Relaxed point defects in NaAlGeSe4 (I222)

Each is one defect in a periodic cell, named by the atoms that it adds and removes. Nearby atoms may have rearranged, and its site needn't be the most stable one. Unless it was free, the lattice is the bulk crystal's, which may come from another functional.

Se in place of one Na atom (Al8Ge8Na7Se33, charge +3), relaxed in r2SCAN+rVV10:
56
Lattice="0 0 -12.2862 -7.9254 7.5729 -6.1431 7.9254 7.5729 -6.1431" pbc="T T T"
Al 0.155 11.547 -21.537
Na -3.906 11.217 -21.342
Se -1.156 10.206 -20.047
Se 1.431 12.783 -19.978
Ge 0.1 11.486 -18.491
Al -3.926 7.587 -18.439
Se 6.985 7.646 -18.394
Se -1.244 12.83 -17.065
Se 5.106 8.823 -17.03
Se -2.589 8.895 -16.923
Se 1.321 10.212 -16.893
Se 2.491 6.228 -16.821
Se -5.158 6.305 -16.847
Na -3.834 11.218 -15.527
Ge -3.811 7.567 -15.37
Al 0.002 11.614 -15.438
Ge 3.867 7.433 -15.335
Se 5.207 6.204 -13.877
Se -2.521 6.262 -13.861
Se -5.039 8.913 -13.861
Se 2.727 8.887 -13.882
Se -1.215 10.224 -13.895
Se -1.376 2.336 -13.767
Se 1.035 13.144 -13.813
Se 1.28 4.873 -13.65
Ge -0.018 11.563 -12.396
Na -7.633 7.557 -12.271
Al -3.799 7.576 -12.297
Na -0.074 7.582 -12.276
Al 4.007 7.562 -12.292
Ge -0.065 3.62 -12.196
Se 1.294 10.277 -10.93
Se 0.957 1.96 -10.815
Se -1.324 12.854 -10.823
Se -1.242 4.933 -10.671
Se -5.036 6.242 -10.728
Se 2.749 6.218 -10.707
Se -2.518 8.892 -10.737
Se 5.191 8.937 -10.716
Ge 3.874 7.685 -9.252
Ge -3.81 7.593 -9.224
Al -0.05 3.507 -9.145
Na -3.952 3.965 -8.903
Se -5.145 8.874 -7.751
Se 2.464 8.869 -7.777
Se 1.306 4.885 -7.711
Se -2.584 6.276 -7.663
Se 5.157 6.353 -7.571
Se -1.275 2.29 -7.512
Al 3.552 7.549 -6.166
Na -0.207 7.579 -6.157
Ge 0.081 3.638 -6.097
Se 1.411 2.351 -4.6
Se -1.165 4.942 -4.549
Na -3.944 3.933 -3.284
Al 0.145 3.609 -3.052

Se in place of one Na atom (Al8Ge8Na7Se33, charge -1), relaxed in r2SCAN+rVV10:
56
Lattice="0 0 -12.2862 -7.9254 7.5729 -6.1431 7.9254 7.5729 -6.1431" pbc="T T T"
Na -3.837 11.353 -21.479
Al 0.094 11.298 -21.438
Se -1.167 9.968 -19.893
Se 1.399 12.592 -19.885
Al -3.992 7.591 -18.42
Ge 0.061 11.321 -18.383
Na -0.051 7.6 -18.255
Al 3.855 7.563 -18.339
Se -1.283 12.748 -17.095
Se 5.265 8.769 -16.872
Se -2.639 8.894 -16.893
Se 2.625 6.239 -16.77
Se -5.211 6.331 -16.793
Se 1.199 10.191 -16.685
Na 3.989 11.33 -15.586
Na -3.971 3.837 -15.35
Al -0.078 3.759 -15.305
Ge -3.907 7.63 -15.334
Ge 3.956 7.559 -15.313
Al -0.094 11.809 -15.186
Se -0.707 13.867 -13.916
Se -1.378 2.499 -13.756
Se 1.218 5.057 -13.762
Se 5.211 6.255 -13.776
Se -2.612 6.352 -13.813
Se 2.731 8.93 -13.832
Se -5.151 8.981 -13.832
Se -1.179 10.184 -13.723
Se 1.727 12.539 -13.632
Na -7.767 7.538 -12.454
Na -0.012 7.67 -12.374
Al 3.93 7.595 -12.254
Al -3.9 7.659 -12.272
Ge -0.067 3.742 -12.248
Ge 0.133 11.441 -12.203
Se 2.467 6.349 -10.796
Se 1.227 2.464 -10.729
Se -1.312 5.079 -10.729
Se -5.184 6.347 -10.727
Se -2.617 8.936 -10.707
Se 1.36 10.017 -10.715
Se 5.169 8.805 -10.589
Se -1.11 12.695 -10.633
Na 3.891 3.793 -9.904
Al -0.011 3.79 -9.177
Ge -3.905 7.634 -9.194
Ge 3.683 7.607 -9.207
Se 4.776 6.038 -7.742
Se -2.677 6.293 -7.678
Se -5.182 8.95 -7.713
Se -1.276 2.449 -7.622
Se 1.189 5.131 -7.59
Se 2.59 8.913 -7.569
Ge -0.049 3.773 -6.098
Se 1.199 2.454 -4.585
Se -1.335 5.071 -4.598

Se in place of one Na atom (Al8Ge8Na7Se33, charge -3), relaxed in r2SCAN+rVV10:
56
Lattice="0 0 -12.2862 -7.9254 7.5729 -6.1431 7.9254 7.5729 -6.1431" pbc="T T T"
Se 1.335 12.554 -19.971
Se -1.13 9.85 -19.896
Al -4.333 7.863 -18.379
Ge 0.104 11.226 -18.432
Na 0.177 7.551 -18.282
Se 6.2 8.337 -17.257
Se -6.157 6.817 -17.189
Se -1.208 12.509 -16.961
Se 1.382 9.931 -16.909
Se 2.884 6.326 -16.819
Se -2.867 8.825 -16.78
Al -0.031 4.001 -15.408
Na 4.09 3.981 -15.444
Ge -4.197 7.23 -15.397
Ge 4.206 7.951 -15.418
Na -4.108 11.172 -15.406
Al 0.018 11.181 -15.376
Na 3.916 11.341 -14.892
Na -3.921 3.819 -14.796
Se -1.347 2.698 -13.945
Se 1.356 12.437 -13.892
Se 1.2 5.263 -13.794
Se 5.317 6.369 -13.827
Se -5.337 8.787 -13.823
Se -1.259 9.945 -13.775
Se -2.598 6.325 -13.692
Se 2.564 8.824 -13.736
Na 7.912 7.568 -12.559
Se -0.019 15.028 -12.626
Ge -0.114 3.905 -12.326
Al -3.982 7.602 -12.283
Na -0.026 7.59 -12.281
Al 3.939 7.558 -12.311
Ge 0.08 11.245 -12.283
Se 1.266 2.72 -10.821
Se -1.438 5.126 -10.752
Se 1.404 9.979 -10.753
Se 2.656 6.257 -10.732
Se -5.314 6.378 -10.667
Se 5.266 8.803 -10.709
Se -2.681 8.896 -10.725
Se -1.264 12.411 -10.732
Al -0.053 3.902 -9.256
Ge 4.004 7.465 -9.217
Ge -4.029 7.709 -9.187
Al 0.056 11.176 -9.21
Se 5.175 5.91 -7.892
Se -5.148 9.291 -7.851
Se -1.319 2.574 -7.68
Se 1.214 5.205 -7.701
Se -2.976 6.395 -7.535
Se 2.967 8.768 -7.539
Ge -0.042 3.904 -6.177
Al 4.352 7.303 -6.118
Se -1.31 5.27 -4.711
Se 1.222 2.633 -4.648

Se in place of one Na atom (Al8Ge8Na7Se33, charge +2, atomic moments summing to 0.6 μB), loosely relaxed in r2SCAN+rVV10:
56
Lattice="0 0 -12.2862 -7.9254 7.5729 -6.1431 7.9254 7.5729 -6.1431" pbc="T T T"
Se -1.324 10.006 -19.913
Se 1.255 12.582 -19.903
Al -4.072 7.53 -18.381
Ge -0.048 11.302 -18.397
Al 4.026 7.835 -18.295
Se 2.826 6.303 -16.904
Se -2.707 8.798 -16.857
Se 1.185 9.972 -16.864
Se -1.302 12.655 -16.913
Se -5.352 6.252 -16.821
Se 5.237 9.066 -16.695
Na -4.045 11.176 -15.58
Al 0.134 3.859 -15.392
Ge -3.971 7.479 -15.338
Ge 3.991 7.61 -15.301
Al -0.067 11.339 -15.336
Na 3.902 11.363 -15.062
Se -1.235 2.489 -13.811
Se -2.707 6.144 -13.833
Se 5.266 6.282 -13.809
Se -5.203 8.793 -13.804
Se 2.63 8.827 -13.783
Se 1.172 12.727 -13.796
Se 1.359 5.059 -13.736
Se -1.396 10.134 -13.744
Na -7.856 7.524 -12.362
Na -0.093 7.6 -12.42
Al -3.954 7.459 -12.25
Ge 0.141 3.764 -12.177
Al 3.987 7.568 -12.25
Ge -0.09 11.42 -12.235
Se -1.152 5.105 -10.75
Se 1.197 10.028 -10.794
Se 1.268 2.353 -10.705
Se -5.243 6.172 -10.688
Se -2.687 8.787 -10.7
Se 5.26 8.967 -10.75
Se -1.288 12.711 -10.676
Se 2.813 6.255 -10.604
Na 3.802 11.38 -9.537
Na -3.839 11.358 -9.345
Al 0.071 3.756 -9.167
Ge -3.995 7.512 -9.197
Ge 4.031 7.7 -9.211
Al -0.048 11.315 -9.188
Se 7.677 7.803 -7.7
Se -5.303 8.853 -7.703
Se 2.735 8.936 -7.677
Se -1.214 2.497 -7.583
Se 1.381 5.071 -7.641
Se -2.75 6.24 -7.63
Se 5.529 6.594 -7.582
Na -0.065 7.539 -6.241
Ge 0.095 3.795 -6.111
Se 1.348 2.468 -4.59
Se -1.18 5.141 -4.619

Se in place of one Na atom (Al8Ge8Na7Se33, charge -2, atomic moments summing to 0.6 μB), loosely relaxed in r2SCAN+rVV10:
56
Lattice="0 0 -12.2862 -7.9254 7.5729 -6.1431 7.9254 7.5729 -6.1431" pbc="T T T"
Se 1.334 12.559 -19.976
Se -1.122 9.85 -19.893
Al -4.262 7.845 -18.395
Ge 0.108 11.238 -18.43
Na 0.183 7.557 -18.25
Se 6.102 8.257 -17.181
Se -6.022 6.841 -17.099
Se -1.223 12.516 -16.968
Se 1.402 9.976 -16.891
Se 2.843 6.31 -16.819
Se -2.83 8.842 -16.783
Al -0.025 3.982 -15.408
Na 4.065 3.957 -15.437
Ge -4.189 7.331 -15.401
Ge 4.201 7.866 -15.433
Al 0.002 11.205 -15.374
Na 3.908 11.408 -14.874
Na -3.929 3.768 -14.829
Se -1.309 2.677 -13.894
Se 1.202 5.282 -13.815
Se 5.308 6.344 -13.833
Se -5.332 8.812 -13.817
Se 2.655 8.889 -13.787
Se -1.247 9.905 -13.793
Se 1.272 12.496 -13.826
Se -2.677 6.28 -13.75
Se 0.008 15.117 -12.707
Na 7.91 7.572 -12.528
Ge -0.084 3.948 -12.315
Al -4.005 7.579 -12.283
Na -0.026 7.579 -12.253
Al 3.971 7.582 -12.314
Ge 0.041 11.197 -12.267
Se 1.254 2.72 -10.818
Se -1.428 5.161 -10.765
Se 2.672 6.276 -10.757
Se 1.408 9.966 -10.762
Se -5.319 6.354 -10.663
Se 5.295 8.806 -10.702
Se -2.69 8.88 -10.745
Se -1.276 12.394 -10.735
Na 3.788 3.619 -9.281
Al -0.064 3.919 -9.252
Ge 4.023 7.459 -9.227
Ge -4.026 7.691 -9.2
Al 0.065 11.173 -9.206
Se 5.167 5.894 -7.878
Se -5.167 9.247 -7.841
Se -1.321 2.576 -7.69
Se 1.207 5.212 -7.695
Se -2.938 6.388 -7.557
Se 2.951 8.757 -7.565
Ge -0.047 3.899 -6.179
Al 4.29 7.289 -6.137
Se 1.231 2.628 -4.655
Se -1.328 5.239 -4.699

Se in place of one Al atom (Al7Ge8Na8Se33, charge +1), relaxed in r2SCAN+rVV10:
56
Lattice="0 0 -12.2862 -7.9254 7.5729 -6.1431 7.9254 7.5729 -6.1431" pbc="T T T"
Na 4.008 11.27 -21.398
Se 1.264 12.671 -19.976
Se -1.261 10.019 -19.947
Se -3.923 7.6 -18.435
Ge -0.003 11.352 -18.448
Se 2.69 6.26 -16.867
Se 5.231 8.881 -16.876
Se 1.265 10.053 -16.924
Se -1.286 12.656 -16.947
Se -5.265 6.259 -16.763
Se -2.608 8.933 -16.687
Na 3.894 11.276 -15.464
Al -0.007 3.807 -15.351
Ge 3.963 7.571 -15.357
Al -0.003 11.379 -15.368
Ge -3.955 7.58 -15.259
Se 2.691 8.882 -13.854
Se -1.28 2.489 -13.793
Se 1.279 5.089 -13.788
Se -2.694 6.234 -13.81
Se 5.231 6.26 -13.846
Se -5.265 8.888 -13.823
Se -1.263 10.046 -13.815
Se 1.259 12.694 -13.806
Ge -0.001 3.785 -12.278
Al -3.982 7.563 -12.29
Na 0.066 7.572 -12.284
Al 3.957 7.57 -12.288
Na 7.844 7.569 -12.288
Ge 0.007 11.364 -12.298
Se 1.256 2.449 -10.778
Se -1.266 5.102 -10.755
Se -5.264 6.242 -10.756
Se -2.688 8.894 -10.774
Se 1.291 10.061 -10.789
Se -1.272 12.661 -10.784
Se 2.692 6.255 -10.722
Se 5.232 8.88 -10.731
Ge -3.969 7.568 -9.323
Al -0.002 3.762 -9.211
Ge 3.963 7.569 -9.22
Al -0.005 11.335 -9.229
Na 3.902 3.859 -9.108
Se -2.642 6.22 -7.86
Se -5.295 8.907 -7.857
Se 1.271 5.082 -7.656
Se 5.232 6.26 -7.701
Se 2.687 8.874 -7.708
Se -1.288 2.488 -7.634
Ge -0.001 3.787 -6.133
Na 0.153 7.564 -6.146
Al 3.958 7.569 -6.144
Na 7.76 7.574 -6.145
Se 1.261 2.465 -4.602
Se -1.262 5.12 -4.636
Na 4.012 3.863 -3.169

Se in place of one Ge atom (Al8Ge7Na8Se33, charge +2), loosely relaxed in r2SCAN+rVV10:
56
Lattice="0 0 -12.2862 -7.9254 7.5729 -6.1431 7.9254 7.5729 -6.1431" pbc="T T T"
Al 0.008 11.36 -21.497
Na 3.737 11.43 -21.373
Se 1.279 12.671 -19.956
Se -1.263 10.055 -19.947
Na 0.026 7.585 -18.407
Ge 0.005 11.369 -18.424
Al 3.898 7.531 -18.235
Se -5.123 6.235 -17.068
Se -2.582 8.847 -17.027
Se 1.272 10.053 -16.899
Se -1.252 12.688 -16.897
Se 5.231 8.905 -16.796
Se 2.716 6.256 -16.547
Ge -3.87 7.533 -15.542
Na 3.742 11.341 -15.476
Al 0.013 11.368 -15.353
Ge 4.07 7.628 -15.167
Na -3.739 11.378 -15.248
Se -1.432 2.338 -14.144
Se -5.208 8.905 -14.148
Se -2.689 6.256 -13.924
Se 1.137 5.034 -13.759
Se -1.222 10.034 -13.797
Se 1.287 12.679 -13.815
Se 5.374 6.306 -13.696
Se 2.833 8.927 -13.624
Al -4.017 7.619 -12.47
Na -7.841 7.575 -12.362
Na -0.017 15.039 -12.371
Se -0.238 3.76 -12.289
Ge 0.039 11.359 -12.284
Na -0.025 7.689 -12.196
Al 4.089 7.542 -12.127
Se -5.338 6.347 -10.913
Se -2.746 8.92 -10.902
Se 1.158 2.526 -10.809
Se -1.226 12.688 -10.775
Se 1.283 10.044 -10.743
Se 2.76 6.243 -10.634
Se -1.374 5.187 -10.522
Se 5.181 9.007 -10.335
Ge -4.048 7.621 -9.419
Na -3.745 11.34 -9.323
Al -0.008 3.785 -9.092
Ge 3.861 7.532 -8.991
Se -2.72 6.179 -8.06
Se -5.177 8.913 -7.795
Se -1.246 2.442 -7.582
Se 1.343 5.088 -7.64
Se 5.174 6.232 -7.522
Se 2.569 8.802 -7.503
Al -3.857 7.583 -6.312
Ge 0.054 3.793 -6.148
Se 1.336 2.489 -4.659
Se -1.251 5.137 -4.715
Al -0.025 3.783 -3.205

Se in place of one Ge atom (Al8Ge7Na8Se33, charge +1, atomic moments summing to 0.7 μB), relaxed in r2SCAN+rVV10:
56
Lattice="0 0 -12.2862 -7.9254 7.5729 -6.1431 7.9254 7.5729 -6.1431" pbc="T T T"
Al 0.01 11.365 -21.497
Na 3.864 11.367 -21.438
Se -1.259 10.054 -19.94
Se 1.285 12.677 -19.949
Na 0.001 7.585 -18.43
Ge 0.015 11.365 -18.428
Al 3.923 7.55 -18.324
Se -5.197 6.266 -16.969
Se -2.647 8.871 -16.969
Se 1.28 10.05 -16.907
Se -1.251 12.677 -16.912
Se 5.226 8.884 -16.817
Se 2.699 6.237 -16.696
Ge -3.921 7.565 -15.463
Al 0.012 11.362 -15.355
Na 3.874 11.366 -15.413
Na -3.832 11.373 -15.297
Ge 4.005 7.586 -15.247
Se -1.309 2.385 -13.977
Se -5.224 8.915 -14.011
Se 1.239 5.113 -13.863
Se -2.694 6.266 -13.898
Se -1.247 10.044 -13.794
Se 1.287 12.672 -13.806
Se 5.283 6.279 -13.744
Se 2.73 8.891 -13.743
Al -3.995 7.6 -12.389
Na -0.003 15.073 -12.36
Se -0.09 3.784 -12.291
Na -7.913 7.57 -12.312
Ge 0.02 11.362 -12.285
Na 0.003 7.65 -12.207
Al 3.996 7.571 -12.188
Se -5.283 6.312 -10.826
Se -2.717 8.903 -10.832
Se 1.284 10.055 -10.76
Se -1.245 12.68 -10.775
Se 1.242 2.458 -10.714
Se 2.713 6.238 -10.661
Se -1.299 5.191 -10.609
Se 5.206 8.906 -10.568
Ge -3.998 7.602 -9.319
Na -3.835 11.35 -9.282
Al -0.005 3.793 -9.131
Ge 3.922 7.55 -9.105
Se -2.712 6.249 -7.854
Se -5.214 8.918 -7.771
Se -1.278 2.466 -7.619
Se 1.305 5.098 -7.636
Se 5.201 6.245 -7.593
Se 2.635 8.841 -7.599
Al -3.933 7.583 -6.242
Ge 0.016 3.789 -6.148
Se 1.302 2.478 -4.659
Se -1.274 5.114 -4.675
Al -0.009 3.782 -3.163

Na in place of one Se atom (Al8Ge8Na9Se31, charge +1), relaxed in r2SCAN+rVV10:
56
Lattice="0 0 -12.2862 -7.9254 7.5729 -6.1431 7.9254 7.5729 -6.1431" pbc="T T T"
Se 1.268 12.693 -19.986
Se -1.234 10.02 -19.928
Ge 0.016 11.379 -18.455
Al -3.968 7.589 -18.428
Al 4.058 7.613 -18.449
Na 0.081 7.589 -18.051
Se 1.332 10.083 -16.958
Se -5.268 6.335 -16.872
Se 2.777 6.324 -16.874
Se -2.7 8.939 -16.93
Se 5.348 8.916 -16.891
Se -1.246 12.653 -16.903
Na 3.907 11.364 -15.854
Ge -3.937 7.625 -15.389
Ge 4.027 7.642 -15.372
Al 0.053 11.331 -15.361
Na -3.837 3.778 -15.287
Al 0.017 3.871 -15.216
Na 3.915 3.898 -15.166
Na -3.891 11.421 -15.211
Se -2.687 6.34 -13.863
Se 5.397 6.38 -13.882
Se 2.768 8.931 -13.862
Se -5.285 8.955 -13.944
Se -1.215 10.046 -13.792
Se 1.362 12.632 -13.832
Se -1.286 2.595 -13.722
Se 1.403 5.015 -13.703
Na 0.12 7.457 -12.383
Al -3.985 7.671 -12.357
Al 4.034 7.609 -12.311
Ge 0.061 11.378 -12.292
Ge 0.359 3.433 -12.012
Se -1.281 5.128 -10.969
Se 2.76 6.267 -10.77
Se -5.284 6.354 -10.805
Se -2.696 8.947 -10.785
Se 1.326 10.051 -10.793
Se -1.251 12.644 -10.781
Se 5.314 8.893 -10.74
Na -0.047 0.05 -9.52
Ge -3.938 7.607 -9.318
Ge 4.008 7.582 -9.25
Al 0.016 11.302 -9.237
Al -0.762 4.794 -8.762
Se -2.774 6.18 -7.778
Se -1.247 2.681 -7.707
Se 5.262 6.241 -7.728
Se -5.186 8.87 -7.745
Se 2.782 8.911 -7.73
Se 1.186 5.35 -7.539
Ge 0.02 3.856 -6.064
Na -0.014 0.037 -5.806
Se 1.28 2.54 -4.582
Se -1.275 5.135 -4.555
Na -0.043 0.055 -1.969

Na in place of one Se atom (Al8Ge8Na9Se31, charge +3), relaxed in r2SCAN+rVV10:
56
Lattice="0 0 -12.2862 -7.9254 7.5729 -6.1431 7.9254 7.5729 -6.1431" pbc="T T T"
Se -1.23 9.993 -19.911
Se 1.265 12.681 -19.937
Al -3.963 7.633 -18.457
Ge 0.008 11.348 -18.418
Al 4.049 7.617 -18.349
Na 0.001 15.072 -18.206
Na 0.104 7.565 -17.955
Se -5.309 6.378 -16.944
Se -2.648 8.898 -16.945
Se 1.32 10.04 -16.924
Se -1.248 12.629 -16.857
Se 5.321 8.959 -16.8
Se 2.813 6.29 -16.743
Na 7.907 7.555 -15.677
Na 3.708 11.275 -15.511
Ge -3.94 7.597 -15.441
Ge 4.062 7.639 -15.264
Al 0.048 11.285 -15.331
Na -3.745 11.398 -15.146
Na 0.024 15.052 -14.518
Se -5.253 8.925 -13.969
Se -2.739 6.241 -13.937
Se 1.388 5.061 -13.783
Se 5.431 6.37 -13.795
Se 1.372 12.595 -13.814
Se -1.3 2.548 -13.74
Se 2.806 8.911 -13.73
Se -1.211 10.021 -13.733
Ge -0.217 4.11 -12.461
Al -3.998 7.579 -12.407
Na 0.281 7.747 -12.325
Ge 0.069 11.375 -12.256
Al 4.112 7.598 -12.196
Se -1.255 5.449 -10.897
Se -5.292 6.289 -10.823
Se -2.612 8.773 -10.826
Se 2.807 6.249 -10.693
Se 1.358 10.076 -10.743
Se -1.246 12.637 -10.747
Se 5.372 8.878 -10.59
Na 3.858 11.389 -9.381
Ge -3.957 7.547 -9.347
Na -3.66 11.348 -9.324
Al 0.021 11.301 -9.187
Ge 4.009 7.564 -9.134
Al -0.773 4.846 -8.651
Se -1.206 2.667 -7.785
Se -2.836 6.086 -7.789
Se -5.147 8.9 -7.813
Se 5.299 6.269 -7.612
Se 2.776 8.903 -7.64
Se 1.21 5.376 -7.511
Ge 0.068 3.803 -6.117
Se 1.356 2.465 -4.649
Se -1.268 5.032 -4.578
Al 0.073 3.756 -3.097

Na in place of one Se atom (Al8Ge8Na9Se31, charge -1), relaxed in r2SCAN+rVV10:
56
Lattice="0 0 -12.2862 -7.9254 7.5729 -6.1431 7.9254 7.5729 -6.1431" pbc="T T T"
Se -1.245 10.054 -19.926
Se 1.247 12.727 -19.95
Ge -0.003 11.399 -18.44
Al -3.811 7.483 -18.235
Na 0.083 7.459 -18.222
Se 2.732 6.295 -17.027
Se 5.275 8.896 -17.035
Se 1.289 10.087 -16.948
Se -1.271 12.682 -16.911
Se -5.174 6.275 -16.692
Se -2.625 8.919 -16.749
Ge 3.986 7.607 -15.514
Al 0.02 11.36 -15.359
Al 0.004 3.715 -15.252
Na 3.629 3.702 -15.198
Ge -3.87 7.611 -15.213
Se 5.346 6.359 -14.006
Se 2.731 8.935 -14.011
Se -5.255 8.94 -13.782
Se -1.255 10.11 -13.76
Se 1.32 12.687 -13.839
Se -1.444 2.648 -13.682
Se 1.311 4.997 -13.718
Se -2.629 6.35 -13.677
Al 4.041 7.662 -12.459
Na 0.089 7.421 -12.328
Ge 0.038 11.443 -12.286
Al -3.966 7.65 -12.174
Ge 0.236 3.454 -12.014
Se 2.738 6.343 -10.959
Se -1.354 5.14 -10.933
Se 5.297 8.942 -10.883
Se 1.308 10.113 -10.799
Se -1.248 12.711 -10.767
Se -5.196 6.253 -10.648
Se -2.707 8.936 -10.599
Na -0.12 0.256 -9.557
Na -3.845 3.713 -9.522
Ge 3.948 7.654 -9.401
Al 0.005 11.355 -9.222
Ge -3.928 7.553 -9.108
Na 3.732 3.956 -8.862
Al -0.648 4.738 -8.767
Se -1.158 2.606 -7.882
Se 1.291 5.623 -7.931
Se 5.238 6.316 -7.882
Se 2.793 9.027 -7.852
Se -2.651 6.139 -7.623
Se -5.116 8.763 -7.44
Al 3.988 7.626 -6.313
Ge 0.576 3.624 -6.175
Na 0.012 0.083 -5.832
Se -1.059 4.95 -4.707
Se 1.254 2.021 -4.049
Na -3.634 3.858 -3.181
Na -0.026 0.21 -2.106

Na in place of one Se atom (Al8Ge8Na9Se31, charge +2, atomic moments summing to 0.6 μB), relaxed in r2SCAN+rVV10:
56
Lattice="0 0 -12.2862 -7.9254 7.5729 -6.1431 7.9254 7.5729 -6.1431" pbc="T T T"
Na -0.039 15.083 -21.801
Na -3.828 11.426 -21.412
Se 1.259 12.681 -19.981
Se -1.24 10.002 -19.92
Al -3.965 7.6 -18.445
Al 4.066 7.617 -18.406
Ge 0.004 11.37 -18.446
Na 0.102 7.595 -17.993
Se -5.286 6.351 -16.902
Se -2.675 8.914 -16.947
Se 1.321 10.071 -16.949
Se -1.249 12.653 -16.891
Se 2.802 6.315 -16.821
Se 5.356 8.925 -16.846
Na 3.814 11.324 -15.798
Ge -3.935 7.614 -15.412
Al 0.046 11.32 -15.354
Al 0.051 3.833 -15.288
Ge 4.046 7.642 -15.323
Na -3.816 11.413 -15.166
Na 0.003 15.141 -14.319
Se -5.273 8.95 -13.967
Se -2.702 6.305 -13.894
Se 5.402 6.376 -13.833
Se 2.773 8.924 -13.817
Se -1.225 10.038 -13.782
Se 1.361 12.609 -13.821
Se -1.278 2.572 -13.738
Se 1.4 5.058 -13.733
Al -3.992 7.644 -12.388
Na 0.144 7.612 -12.379
Al 4.053 7.618 -12.261
Ge 0.054 11.368 -12.283
Ge 0.133 3.726 -12.186
Se -1.305 5.23 -10.938
Se -5.301 6.342 -10.827
Se -2.656 8.868 -10.801
Se 1.328 10.046 -10.782
Se -1.27 12.617 -10.769
Se 2.776 6.274 -10.727
Se 5.329 8.905 -10.686
Ge -3.954 7.58 -9.338
Ge 4.015 7.589 -9.201
Al 0.01 11.284 -9.223
Al -0.791 4.834 -8.698
Se -2.839 6.107 -7.795
Se -5.167 8.886 -7.775
Se -1.23 2.684 -7.721
Se 5.284 6.26 -7.685
Se 2.798 8.926 -7.685
Se 1.178 5.399 -7.527
Ge 0.045 3.854 -6.084
Na -0.024 0.024 -5.845
Se 1.327 2.537 -4.61
Se -1.269 5.099 -4.551
Na -3.979 3.81 -3.132

Na in place of one Al atom (Al7Ge8Na9Se32, charge -2), relaxed in r2SCAN+rVV10:
56
Lattice="0 0 -12.2862 -7.9254 7.5729 -6.1431 7.9254 7.5729 -6.1431" pbc="T T T"
Al 0.017 11.365 -21.499
Se -1.31 10.082 -19.959
Se 1.291 12.631 -19.926
Na -7.626 7.57 -18.414
Ge -0.021 11.358 -18.423
Se 2.698 6.258 -16.867
Se 5.221 8.887 -16.878
Se 1.217 10.005 -16.909
Se -1.276 12.688 -16.907
Se -5.338 6.123 -16.563
Se -2.602 8.988 -16.608
Ge -3.96 7.563 -15.37
Ge 3.963 7.573 -15.36
Al -0.022 11.352 -15.359
Na -3.938 3.848 -15.31
Na -3.977 11.274 -15.332
Se -1.218 2.431 -13.802
Se 1.269 5.112 -13.817
Se -2.67 6.261 -13.8
Se 5.233 6.267 -13.845
Se -5.247 8.876 -13.816
Se 2.695 8.883 -13.849
Se -1.293 10.079 -13.787
Se 1.3 12.641 -13.818
Ge 0.015 3.789 -12.293
Na -7.755 7.568 -12.287
Al -3.962 7.571 -12.29
Na -0.175 7.569 -12.289
Al 3.961 7.572 -12.288
Ge 0.014 11.355 -12.285
Se 1.303 2.505 -10.76
Se -1.292 5.064 -10.791
Se -5.247 6.27 -10.762
Se -2.666 8.881 -10.783
Se 1.267 10.028 -10.763
Se -1.221 12.711 -10.775
Se 2.691 6.263 -10.729
Se 5.234 8.875 -10.731
Na -3.927 11.294 -9.278
Al -0.02 3.791 -9.219
Na -3.977 3.872 -9.245
Ge -3.955 7.584 -9.212
Ge 3.961 7.57 -9.217
Se -2.589 6.155 -7.984
Se -5.325 9.025 -8.012
Se -1.274 2.454 -7.67
Se 1.22 5.135 -7.667
Se 5.217 6.254 -7.7
Se 2.699 8.887 -7.709
Ge -0.02 3.784 -6.153
Na -4.012 7.556 -6.151
Na -0.363 7.571 -6.149
Al 3.955 7.571 -6.145
Se 1.292 2.509 -4.651
Se -1.31 5.061 -4.619
Al 0.018 3.776 -3.079

Na in place of one Al atom (Al7Ge8Na9Se32, charge -1, atomic moments summing to 0.6 μB), relaxed in r2SCAN+rVV10:
56
Lattice="0 0 -12.2862 -7.9254 7.5729 -6.1431 7.9254 7.5729 -6.1431" pbc="T T T"
Se -1.322 10.068 -19.958
Se 1.291 12.608 -19.911
Na -7.705 7.568 -18.413
Ge -0.05 11.347 -18.416
Se 2.695 6.262 -16.867
Se 5.22 8.89 -16.879
Se 1.179 9.988 -16.905
Se -1.289 12.69 -16.905
Se -5.326 6.103 -16.552
Se -2.622 8.98 -16.604
Ge 3.964 7.575 -15.36
Al -0.022 11.374 -15.351
Na -3.921 3.797 -15.284
Ge -3.97 7.553 -15.335
Na -3.983 11.323 -15.304
Se 2.694 8.884 -13.85
Se -1.194 2.419 -13.814
Se 1.281 5.114 -13.818
Se -2.659 6.266 -13.793
Se 5.236 6.267 -13.847
Se -5.263 8.873 -13.815
Se -1.281 10.101 -13.771
Se 1.311 12.653 -13.813
Ge 0.037 3.774 -12.307
Na -7.809 7.572 -12.291
Al -3.963 7.576 -12.29
Na -0.114 7.569 -12.29
Al 3.961 7.571 -12.289
Ge 0.036 11.369 -12.272
Se 1.314 2.491 -10.765
Se -1.281 5.04 -10.81
Se -5.258 6.281 -10.757
Se -2.651 8.883 -10.792
Se 1.279 10.028 -10.76
Se -1.203 12.717 -10.765
Se 2.692 6.263 -10.727
Se 5.238 8.872 -10.732
Na -3.981 3.822 -9.268
Na -3.921 11.349 -9.304
Al -0.02 3.772 -9.228
Ge -3.946 7.59 -9.243
Ge 3.964 7.569 -9.217
Al 0.018 11.349 -9.206
Se -2.599 6.159 -7.986
Se -5.3 9.04 -8.016
Se -1.285 2.455 -7.671
Se 1.19 5.149 -7.673
Se 5.218 6.251 -7.698
Se 2.699 8.887 -7.71
Ge -0.043 3.796 -6.162
Na -0.297 7.568 -6.155
Na -4.026 7.543 -6.148
Al 3.955 7.572 -6.146
Se 1.293 2.532 -4.665
Se -1.317 5.074 -4.621
Al 0.02 3.794 -3.085
